Relaxed structures: amorphous Ge25Se61S14

A learned potential made each cell by melting and quenching, and DFT then relaxed it at 0 K.

A cell of the glass, with its volume free (25 Ge, 14 S and 61 Se atoms), relaxed in r2SCAN+rVV10:
100
Lattice="14.6457 0 0 0 14.6457 0 0 0 14.6457" pbc="T T T"
Se 7.966 3.343 0.044
Se 13.068 4.788 0.814
Se 6.725 9.334 0.795
Se 10.212 1.166 0.946
S 4.43 4.714 0.883
Ge 7.74 13.628 0.936
Se 13.673 0.928 0.972
Ge 2.207 4.502 0.976
Se 1.647 6.803 1.105
S 5.665 12.813 1.123
Se 11.689 8.868 1.218
Ge 4.013 6.892 1.316
Se 9.365 11.927 1.44
Ge 1.815 12.043 1.395
Se 11.878 14.119 1.41
Se 2.256 14.329 1.768
Se 7.491 4.662 1.918
Se 14.255 11.565 2.186
Se 8.456 0.717 2.427
S 5.051 1.771 2.369
Ge 4.535 14.242 2.442
Se 9.62 5.333 2.653
Se 12.222 7.208 2.783
S 2.928 10.757 2.849
Se 1.478 3.346 2.928
Se 4.863 7.478 3.459
Se 10.719 3.512 3.578
Se 8.736 12.085 3.703
Ge 3.554 2.641 3.824
Ge 0.993 10.86 4.002
Se 8.049 9.876 4.131
S 11.81 10.414 4.446
Se 5.328 13.326 4.454
S 3.613 6.104 4.635
Ge 12.98 8.505 4.609
Se 0.665 8.641 4.771
Se 4.772 4.292 5.077
S 2.657 1.206 5.307
Se 13.346 1.275 5.422
Se 12.583 13.708 5.412
Ge 9.981 9.614 5.491
Se 1.467 12.305 5.805
Se 10.227 3.869 5.905
Se 10.225 7.303 6.022
Ge 4.485 0.179 6.052
S 12.396 7.355 6.434
Se 6.245 1.588 6.783
Ge 11.624 2.179 6.837
Se 3.409 8.811 6.996
Ge 14.081 12.677 7.027
Se 9.658 11.129 7.291
S 10.5 0.376 7.441
Se 7.223 7.777 7.507
S 4.042 13.194 7.482
S 13.392 10.646 7.62
Ge 5.285 8.864 8.446
Ge 8.193 9.731 8.521
Se 5.187 4.98 8.568
Se 9.003 1.397 8.743
Se 1.811 9.209 8.69
Se 0.134 14.216 8.702
Ge 5.341 2.606 8.769
S 6.283 10.83 8.825
Se 12.398 3.201 8.876
Se 9.178 5.288 8.997
Se 3.313 1.618 9.498
Ge 4.256 14.073 9.498
Ge 10.182 3.254 9.694
Ge 12.44 10.778 9.663
Se 10.998 12.655 9.705
Se 11.386 8.618 9.832
Ge 7.071 4.807 10.015
Se 2.399 7.437 10.068
Se 6.534 14.074 10.115
S 6.861 2.605 10.439
Se 3.148 12.244 10.538
Se 4.559 8.17 10.644
Se 9.269 9.196 10.603
Ge 14.15 13.4 10.87
Se 14.206 11.053 11.235
Se 11.92 13.986 11.438
Se 13.307 5.211 11.867
Se 6.893 5.978 12.044
Se 10.022 3.023 12.06
Se 5.791 11.136 12.345
S 0.771 14.538 12.334
Ge 6.117 13.531 12.407
Ge 2.607 13.291 12.579
Ge 8.784 4.836 12.999
Se 4.266 0.212 13.158
Se 7.604 10.13 13.398
Se 8.124 14.347 13.351
Se 12.837 1.568 13.455
Ge 13.939 3.674 13.578
Se 9.976 6.777 13.629
Se 1.63 3.274 13.669
Ge 12.302 6.289 13.735
Se 2.293 11.305 13.857
Se 13.205 8.466 14.124
Se 4.747 8.492 14.411

A cell of the glass, with its volume free (25 Ge, 14 S and 61 Se atoms), relaxed in r2SCAN+rVV10:
100
Lattice="14.5 0 0 0 14.5 0 0 0 14.5" pbc="T T T"
Ge 8.617 3.797 0.237
Ge 7.494 12.247 0.249
Se 1.606 5.612 0.256
Ge 4.088 12.818 0.264
Ge 0.919 14.075 0.329
Se 9.265 8.737 0.424
Se 6.275 10.197 0.435
Ge 0.259 2.409 0.453
S 12.898 7.493 0.479
Se 6.059 14.087 0.66
Ge 10.798 6.843 0.849
Se 14.433 11.972 0.764
Se 12.896 3.758 0.961
Ge 10.583 10.672 1.263
Se 1.902 8.813 1.729
Ge 5.835 4.67 2.092
Se 9.075 12.306 2.056
Se 1.174 1.04 2.177
Ge 1.462 11.111 2.348
Se 4.564 2.688 2.355
Se 8.136 4.123 2.508
Se 3.405 12.453 2.503
S 12.14 9.972 2.711
S 10.457 6.445 2.987
S 5.092 6.37 3.322
Se 0.754 7.65 3.447
Se 11.777 1.214 3.478
Ge 11.07 8.403 3.913
Se 7.772 0.767 3.999
Se 13.75 4.423 4.17
Ge 5.793 2.035 4.28
Se 8.949 9.289 4.403
Se 4.072 9.148 4.508
S 0.775 11.149 4.469
Se 13.007 13.998 4.541
Se 11.772 3.164 4.717
Se 6.165 11.682 4.872
Ge 1.752 9.185 4.977
S 2.902 3.894 5.083
Ge 4.717 5.256 5.241
Se 9.873 11.223 5.434
Ge 6.553 13.912 5.525
Se 4.513 0.595 5.641
Se 6.587 3.848 5.577
Se 12.493 7.899 5.71
Se 14.49 5.459 6.129
Se 8.796 6.341 6.344
Se 1.128 0.372 6.599
Ge 7.795 11.482 6.577
Se 11.9 13.769 6.7
Ge 4.117 8.612 6.81
Se 1.787 4.148 6.947
Se 4.963 6.454 7.251
Ge 10.745 7.309 7.269
Se 1.791 8.863 7.313
S 7.708 13.546 7.42
Se 9.09 2.442 7.719
Ge 13.624 0.383 7.9
Se 7.332 9.641 8.046
Ge 9.099 4.762 8.146
S 5.169 10.033 8.217
Se 12.959 2.63 8.316
Se 10.533 9.442 8.334
Se 3.63 12.824 8.546
Ge 2.061 0.094 8.779
Se 11.229 5.599 8.847
Ge 10.918 1.763 9.189
S 13.786 7.727 9.277
Se 10.868 14.003 9.492
Se 5.388 1.116 9.699
Se 7.368 4.757 9.777
Se 3.172 1.889 9.957
Ge 12.087 8.96 10.038
Se 0.057 14.08 9.954
Se 3.653 7.826 10.219
Se 7.233 7.071 10.444
Se 5.033 13.41 10.352
Se 2.277 5.924 10.451
Se 12.825 11.138 10.65
Se 0.604 10.58 11.008
Se 10.717 3.039 11.21
Ge 0.296 7.01 11.177
S 5.387 7.353 11.546
Se 8.394 10.626 11.54
Se 10.954 7.703 11.723
Se 13.466 5.182 11.92
Se 8.871 1.837 12.07
Se 0.615 8.908 12.624
Se 8.365 12.722 12.559
Ge 10.153 9.623 12.76
Se 6.736 3.873 13.284
Se 4.535 10.854 13.515
S 2.697 13.966 13.478
S 14.041 0.798 13.573
Se 11.676 11.162 13.707
S 1.831 3.613 13.846
S 10.086 5.355 13.881
Ge 13.78 5.58 14.231
Se 9.523 1.632 14.31
Se 5.632 5.621 14.458

A cell of the glass, with its volume free (25 Ge, 14 S and 61 Se atoms), relaxed in r2SCAN+rVV10:
100
Lattice="14.4701 0 0 0 14.4701 0 0 0 14.4701" pbc="T T T"
Se 7.136 7.903 0.151
Ge 14.279 11.133 0.261
Ge 4.99 6.981 0.523
Se 12.296 6.302 0.733
S 4.824 10.973 0.845
Se 1.213 12.99 0.777
Ge 7.797 5.718 0.907
Se 5.618 4.746 0.958
Se 1.815 5.122 1.022
Se 2.693 1.577 1.506
Se 11.275 9.73 1.644
Se 11.737 13.673 1.699
Se 13.412 2.567 1.944
Se 8.15 11.926 1.933
S 3.834 7.688 2.334
Se 13.497 10.068 2.261
Ge 1.206 3.24 2.379
Ge 12.186 4.579 2.359
Ge 10.459 11.8 2.487
Ge 4.144 9.88 2.665
Se 10.037 3.811 3.04
Se 8.894 5.842 3.039
S 2.217 10.804 3.312
Se 3.358 0.459 3.464
Se 13.393 5.763 4.031
Se 5.66 3.871 4.243
Se 7.391 8.901 4.374
Se 5.667 10.48 4.438
Ge 3.79 2.432 4.684
Se 1.716 3.643 4.662
S 10.781 11.966 4.698
Se 10.894 8.642 4.873
Se 9.378 13.652 5.125
Ge 2.022 10.155 5.451
Ge 11.927 6.654 5.689
Se 13.812 13.861 5.678
Se 2.978 8.012 5.76
S 14.272 10.183 5.769
Se 12.794 2.956 6.071
Se 6.919 7.314 6.079
Se 8.309 2.031 6.315
Ge 6.195 3.082 6.395
S 4.454 1.71 6.697
Se 10.226 5.36 6.697
Se 2.942 11.96 6.73
Se 7.945 12.777 6.748
Se 10.176 9.306 7.018
Ge 14.104 11.991 7.083
Ge 13.788 1.155 7.236
Se 13.706 7.239 7.176
Ge 8.974 7.302 7.384
Se 1.505 1.511 8.028
Se 6.099 4.892 7.977
Se 2.225 7.629 7.954
Se 11.904 2.121 8.228
S 1.477 11.952 8.374
Se 13.789 5.327 8.522
Se 12.227 11.63 8.508
Ge 8.202 1.286 8.585
Se 8.957 13.505 8.739
S 6.119 1.454 9.414
Se 3.416 8.933 9.457
Se 8.657 6.965 9.746
Ge 6.763 3.574 9.849
Se 9.099 3.03 9.933
Se 5.352 7.701 9.945
Se 13.097 13.298 9.935
Se 12.459 8.582 10.138
Se 4.698 12.691 10.164
S 2.806 5.085 10.258
S 9.518 10.573 10.311
Ge 1.396 1.56 10.387
Ge 13.077 6.342 10.574
Se 11.339 0.343 10.651
Se 7.296 10.08 10.742
Ge 10.194 8.486 10.766
S 3.521 1.977 11.009
S 14.378 3.097 11.039
Se 11.443 4.859 11.41
Ge 4.451 6.059 11.425
Se 1.217 13.949 11.541
Ge 3.577 14.254 11.571
Se 6.187 4.513 11.939
Ge 1.333 4.612 11.888
Se 6.282 11.84 11.856
Se 0.216 6.627 12.301
Se 2.499 10.812 12.365
Se 12.32 0.811 12.735
Se 9.297 13.206 13.044
Se 10.128 8.172 13.122
S 3.622 7.173 13.22
S 12.689 11.476 13.192
Ge 10.794 5.905 13.417
Se 2.556 3.721 13.733
Se 4.55 14.007 13.713
Ge 11.535 13.293 13.844
Se 9.067 4.374 13.906
Se 1.262 9.479 13.857
Se 8.57 11.288 14.171
Ge 3.194 12.11 14.24

A cell of the glass, with its volume free (25 Ge, 14 S and 61 Se atoms), relaxed in r2SCAN+rVV10:
100
Lattice="14.5813 0 0 0 14.5813 0 0 0 14.5813" pbc="T T T"
S 4.88 10.912 0.135
Se 8.073 5.914 0.29
Se 13.339 9.272 0.398
Se 0.353 5.864 0.777
Se 10.063 9.286 0.795
Ge 2.696 6.017 1.209
Ge 7.886 10.006 1.359
Se 7.201 3.998 1.55
Ge 0.401 14.002 1.625
Se 1.979 12.014 1.751
Se 8.333 12.265 1.989
Se 3.21 3.922 2.147
Se 3.107 7.995 2.435
Se 5.322 14.267 2.415
Se 13.152 12.932 2.658
S 1.79 0.762 2.782
Se 11.404 7.164 2.803
S 11.132 2.559 3.108
S 6.942 9.099 3.214
Ge 3.215 13.682 3.151
Se 14.231 9.271 3.484
Ge 0.294 11.525 3.51
Ge 6.524 12.459 3.462
Se 5.221 10.457 3.553
Se 8.693 5.318 4.146
Se 9.52 7.527 4.112
Ge 10.811 4.279 4.525
Se 12.545 5.887 4.47
Se 7.516 1.916 4.642
Ge 3.007 7.09 4.622
Ge 11.647 1.539 5.036
Se 10.648 13.959 5.068
Se 14.019 1.439 5.185
Se 1.565 5.268 5.16
Se 5.08 6.159 5.262
Se 3.337 12.699 5.285
Se 1.029 12.432 5.606
Se 3.807 2.339 5.669
Se 0.069 8.745 5.745
Ge 8.5 0.044 5.75
Se 7.09 12.726 5.753
Se 2.387 8.925 6.019
Ge 3.571 4.634 6.292
S 10.885 3.108 6.44
Se 7.358 8.74 6.809
Ge 6.929 2.214 6.924
Se 11.032 10.256 6.966
S 4.847 1.546 7.425
Se 7.286 4.502 7.405
Ge 14.157 1.384 7.54
Se 13.013 11.427 7.453
Se 5.397 9.771 7.561
S 8.378 0.788 7.867
Se 1.302 14.432 8.112
Se 12.041 0.794 8.404
Se 0.109 3.529 8.407
Se 9.959 6.679 8.494
S 13.445 7.527 8.454
Se 3.467 4.962 8.63
Ge 11.432 8.526 8.589
Ge 7.944 7.844 8.921
Ge 12.247 13.073 9.017
Ge 5.782 4.832 9.2
Ge 6.134 10.63 9.676
Se 5.971 13.002 9.7
Se 10.1 12.664 9.937
Se 2.11 0.747 10.16
S 6.469 6.741 10.177
Se 0.979 9.983 10.207
Se 8.275 9.771 10.267
Ge 13.724 8.531 10.449
Ge 0.614 2.546 10.515
S 11.711 9.496 10.581
Se 7.931 2.344 10.765
Se 5.707 3.172 10.898
Se 13.694 13.116 10.933
S 10.14 14.551 11.125
Se 4.53 9.773 11.182
Se 13.132 2.393 11.741
Ge 12.273 0.169 11.887
S 1.788 3.931 11.853
Se 13.935 6.723 11.944
Se 6.113 13.235 12.034
Se 10.299 4.617 12.324
S 9.113 2.719 12.541
Ge 1.105 10.568 12.509
Ge 4.497 11.606 12.695
Se 2.306 12.589 12.663
Se 2.624 2.279 13.133
Se 13.414 10.881 13.24
Se 9.139 8.276 13.472
S 2.072 8.906 13.663
Se 4.031 5.914 13.82
Ge 0.187 7.713 13.923
Se 6.808 9.548 13.901
Se 12.072 0.054 14.258
Se 14.295 0.829 14.463
Se 6.192 2.581 14.544
Ge 4.098 3.64 14.519
Se 10.276 5.122 14.579

A cell of the glass, with its volume free (25 Ge, 14 S and 61 Se atoms), relaxed in r2SCAN+rVV10:
100
Lattice="14.6065 0 0 0 14.6065 0 0 0 14.6065" pbc="T T T"
Se 0.802 8.037 0.044
Ge 10.409 1.373 0.132
Se 9.942 13.656 0.099
Ge 10.774 7.851 0.43
Se 9.17 9.608 0.37
Ge 7.603 13.97 0.372
Se 14.135 1.051 0.741
S 6.161 5.08 0.699
S 9.74 5.928 0.847
Se 12.629 10.54 0.771
Ge 7.642 6.734 0.901
Se 6.726 11.895 1.102
Se 0.207 13.438 1.196
Se 3.647 10.206 1.842
Se 11.479 2.141 2.11
Se 12.311 8.597 2.094
Se 7.263 0.664 2.326
Se 2.937 2.08 2.503
Ge 0.584 2.044 2.639
S 14.481 4.195 2.598
Se 3.016 6.105 2.591
Se 1.417 10.321 2.563
Ge 5.377 5.81 2.679
Se 6.896 7.602 2.999
Ge 6.702 13.112 3.138
Se 9.515 3.055 3.19
Ge 14.43 13.375 3.532
Se 4.43 13.119 3.729
Ge 3.132 4.054 3.809
Se 12.381 12.243 4.087
S 10.703 6.462 4.244
S 14.451 0.826 4.398
Se 5.44 4.129 4.362
Se 1.475 11.891 4.417
Se 8.117 12.044 4.727
Ge 14.365 4.694 4.782
Ge 10.62 4.319 4.852
Se 14.326 7.076 4.979
Se 10.475 0.585 5.328
Se 13.499 10.557 5.356
Se 12.634 3.374 5.72
Se 6.706 0.932 5.831
Se 1.789 3.981 5.785
Ge 12.103 7.291 5.777
Ge 4.908 13.969 5.877
Se 11.409 9.54 5.954
Ge 8.506 13.998 6.034
Se 8.988 4.038 6.544
Se 11.975 14.045 6.712
Se 3.229 0.794 6.762
Se 8.416 7.887 7.06
Se 5.147 12.047 7.239
Se 1.679 13.734 7.329
Ge 9.579 5.916 7.878
Se 11.931 6.204 7.881
S 9.994 11.636 7.898
Se 5.9 4.83 8.059
Se 2.71 7.141 8.136
Se 8.676 13.371 8.321
S 0.755 6.255 8.596
Se 11.624 0.738 8.717
Ge 3.383 12.716 8.656
Se 7.54 8.786 9.028
Se 13.834 12.106 9.017
Se 7.838 1.775 9.159
Ge 4.01 5.479 9.3
Se 13.76 1.121 9.451
Ge 9.359 10.249 9.533
S 2.765 3.684 9.689
Ge 7.281 3.987 9.82
Se 11.378 9.027 9.798
S 2.762 10.992 9.911
Se 9.14 5.445 10.148
Se 4.167 14.194 10.353
Ge 12.506 10.901 10.631
Se 14.252 13.741 10.682
Se 0.355 6.396 10.762
Se 9.39 1.552 10.919
Se 4.532 6.588 11.377
Ge 1.768 4.584 11.473
Se 11.072 12.59 11.499
Se 8.994 11.445 11.55
Ge 3.654 12.235 11.564
S 14.268 10.203 11.855
Se 6.304 3.725 11.963
Ge 7.735 1.935 12.589
Se 11.972 3.641 12.559
Se 5.279 10.858 12.65
Se 0.939 2.809 12.791
S 3.412 5.327 12.801
S 11.726 1.486 12.905
Se 6.423 0.007 13.042
Se 2.476 8.683 13.15
S 11.974 7.57 13.164
Se 2.3 12.68 13.455
Ge 13.511 9.141 13.653
Se 13.889 4.082 13.845
Se 7.543 8.379 13.808
Ge 3.371 10.656 14.118
S 8.639 2.697 14.495

A cell of the glass, with its volume free (25 Ge, 14 S and 61 Se atoms), relaxed in r2SCAN+rVV10:
100
Lattice="14.4487 0 0 0 14.4487 0 0 0 14.4487" pbc="T T T"
Ge 2.136 4.474 0.193
Ge 10.095 4.647 0.241
Ge 9.735 8.108 0.188
Se 12.214 0.896 0.364
Se 0.064 12.042 0.46
Se 9.001 13.674 0.542
S 4.032 3.369 0.73
S 11.854 7.701 0.819
Se 12.237 11.337 0.83
Ge 9.94 1.374 0.864
Se 2.631 6.719 0.857
Se 1.051 9.979 0.887
Ge 4.955 13.043 0.909
Se 8.5 6.263 1.019
Se 0.012 3.799 1.089
Se 9.06 10.186 1.091
Se 4.839 6.268 1.748
S 11.268 3.967 2.071
S 5.427 0.469 2.261
Se 5.448 8.412 2.423
Se 3.525 11.665 2.377
Se 1.627 0.661 2.658
Se 9.807 2.561 2.932
Ge 0.732 2.794 3.108
Se 10.304 9.903 3.085
Ge 3.766 0.928 3.607
Se 2.391 4.379 3.735
Se 7.12 12.467 3.794
Se 1.814 8.499 4.037
Ge 4.801 12.288 4.212
S 13.344 2.47 4.387
Ge 4.172 8.417 4.446
S 8.792 8.992 4.4
Se 4.226 3.114 4.485
Se 1.534 10.714 4.746
Ge 8.058 10.887 5.296
Se 14.086 13.32 5.337
S 3.794 13.912 5.349
Se 12.336 9.261 5.705
Se 10.198 5.985 5.776
Se 4.751 6.591 5.852
Se 4.439 10.465 5.889
Ge 14.16 1.166 6.023
Se 9.77 12.328 6.087
Se 1.899 1.873 6.697
Se 9.547 2.359 6.813
Se 5.728 1.611 6.855
Se 6.544 9.997 6.91
Se 2.723 6.483 7.08
Ge 11.24 7.631 7.077
Se 1.124 10.351 7.121
Ge 11.116 10.721 7.136
Se 6.719 13.954 7.214
Ge 14.279 12.317 7.489
Ge 10.436 4.416 7.561
S 12.739 1.267 7.75
Ge 7.518 2.631 8.036
Se 12.738 4.398 8.142
Se 7.137 4.955 8.317
Se 9.775 9.124 8.269
S 12.377 11.853 8.589
Se 1.436 2.816 8.791
Se 12.552 6.666 8.832
Se 1.098 13.465 9.115
Ge 14.345 1.069 9.319
Se 3.293 6.751 9.309
Se 9.184 5.244 9.437
S 4.093 10.781 9.407
Ge 6.666 14.005 9.553
Se 0.55 9.475 9.87
Se 7.808 11.934 9.855
Ge 2.913 9.002 10.111
Se 7.673 1.635 10.216
S 4.533 13.985 10.282
Se 6.453 8.333 10.555
Ge 5.936 10.67 10.74
Se 11.155 1.882 10.785
Se 9.996 14.158 11.018
Se 13.306 1.445 11.436
Se 5.075 4.179 11.455
Se 0.315 10.903 11.746
Se 11.651 8.908 11.792
Se 11.5 12.685 11.953
Se 7.005 5.229 12.216
Se 1.65 4.168 12.304
Se 9.411 8.273 12.269
Se 3.34 8.561 12.396
Se 2.257 1.876 12.487
Ge 4.86 13.632 12.461
Se 11.468 5.019 12.773
Se 6.473 7.436 12.797
Se 0.284 6.952 12.883
Se 5.923 11.535 12.967
Ge 4.472 2.526 13.122
Ge 1.15 9.169 13.105
S 6.079 0.944 13.24
Ge 12.413 7.161 13.179
S 3.132 13.589 13.826
S 8.99 2.86 13.913
Ge 11.234 13.238 14.252
